Relaxed point defects in Nb12O29 (C2/m)

Each is one defect in a periodic cell, named by the atoms that it adds and removes. Nearby atoms may have rearranged, and its site needn't be the most stable one. Unless it was free, the lattice is the bulk crystal's, which may come from another functional.

One O vacancy (Nb36O86, net moment 5.1 μB), relaxed in r2SCAN:
122
Lattice="0 -11.4348 0 10.4223 17.1522 0.0003 -16.6169 -17.1522 14.5194" pbc="T T T"
O 0 -7.45 0
O 0 -3.985 0
O 3.927 -3.823 0.011
O 3.886 0 0.037
O 3.927 3.823 0.011
O 0.031 -9.604 1.815
O 0.031 -1.831 1.815
O -1.99 -7.648 1.936
Nb 0.005 -7.615 1.881
O -1.99 -3.786 1.936
Nb 0.005 -3.82 1.881
Nb 6.617 1.908 1.883
Nb 3.831 3.813 1.911
Nb 6.634 5.717 1.851
Nb 3.831 7.622 1.911
Nb 6.617 9.526 1.883
O -1.969 -11.435 1.956
O 2.011 -3.794 2.011
O 4.364 -1.907 2.038
Nb 3.831 0 1.957
O 4.364 1.907 2.038
O 2.011 3.794 2.011
O 6.099 3.816 2.007
O 4.374 5.717 2.044
O 6.099 7.619 2.007
O 6.091 11.435 2.033
O 2.009 0 2.132
O 0.017 -5.717 2.216
Nb 0.007 0 2.317
O -3.753 -11.435 3.994
O -3.782 -7.626 4.015
O -3.782 -3.809 4.015
O 3.957 0 4.028
O 3.927 3.801 4.007
O 3.927 7.634 4.007
O -0.132 -7.769 4.075
O -0.132 -3.666 4.075
O -0.11 0 4.173
Nb -6.595 -17.152 5.819
Nb -3.847 -11.435 5.768
Nb -3.859 -7.629 5.789
Nb -3.859 -3.806 5.789
Nb -0.013 -3.799 5.83
Nb -0.013 3.799 5.83
Nb 3.797 3.792 5.786
Nb 3.797 7.643 5.786
O -4.378 -13.329 5.982
O -4.378 -9.54 5.982
O -4.336 -5.717 6.016
O 1.97 -3.799 6.014
Nb 0.015 0 6.044
O 2.014 0 6.021
O 1.97 3.799 6.014
O -6.092 -15.254 6.211
O -6.143 -11.435 6.195
O -6.092 -7.616 6.211
O -2.067 -7.649 6.359
O 0.021 -5.717 6.369
O -2.067 -3.786 6.359
O -2.079 0 6.36
O 0.049 -1.909 6.5
O 0.049 1.909 6.5
O -6.244 -13.344 8.02
O -6.244 -9.526 8.02
O -4.116 -11.435 8.16
O -4.127 -7.649 8.161
O -6.215 -5.717 8.151
O -4.127 -3.786 8.161
O -0.103 -3.819 8.309
O -0.052 0 8.325
O -0.103 3.819 8.309
O -8.164 -15.234 8.506
O -8.208 -11.435 8.498
Nb -6.21 -11.435 8.476
O -8.164 -7.636 8.506
O -1.859 -5.717 8.504
O -1.817 -1.895 8.538
O -1.817 1.895 8.538
Nb -9.991 -19.077 8.733
Nb -9.991 -15.227 8.733
Nb -6.182 -15.234 8.69
Nb -6.182 -7.636 8.69
Nb -2.335 -7.629 8.731
Nb -2.335 -3.806 8.731
Nb 0.4 5.717 8.7
Nb -2.347 0 8.752
O -6.085 -11.435 10.347
O -6.063 -7.769 10.445
O -6.063 -3.666 10.445
O -10.121 -19.069 10.512
O -10.121 -15.235 10.512
O -10.151 -11.435 10.491
O -2.412 -7.626 10.504
O -2.412 -3.809 10.504
O -2.442 0 10.525
Nb -6.202 -11.435 12.202
O -6.212 -5.717 12.304
O -8.204 -11.435 12.388
O -12.286 -22.87 12.487
O -12.293 -19.053 12.513
O -10.569 -17.152 12.475
O -12.293 -15.251 12.513
O -8.205 -15.228 12.509
O -10.558 -13.342 12.482
O -10.558 -9.528 12.482
O -8.205 -7.641 12.509
Nb -12.812 -20.961 12.637
Nb -10.025 -19.057 12.609
Nb -10.025 -15.247 12.609
Nb -12.812 -13.343 12.637
Nb -10.025 -11.435 12.563
Nb -6.2 -7.615 12.638
O -4.204 -7.648 12.584
Nb -6.2 -3.82 12.638
O -4.204 -3.786 12.584
O -4.226 0 12.564
Nb -12.828 -17.152 12.669
O -6.225 -9.604 12.705
O -6.225 -1.831 12.705
O -10.121 -15.258 14.509
O -10.081 -11.435 14.483
O -10.121 -7.612 14.509
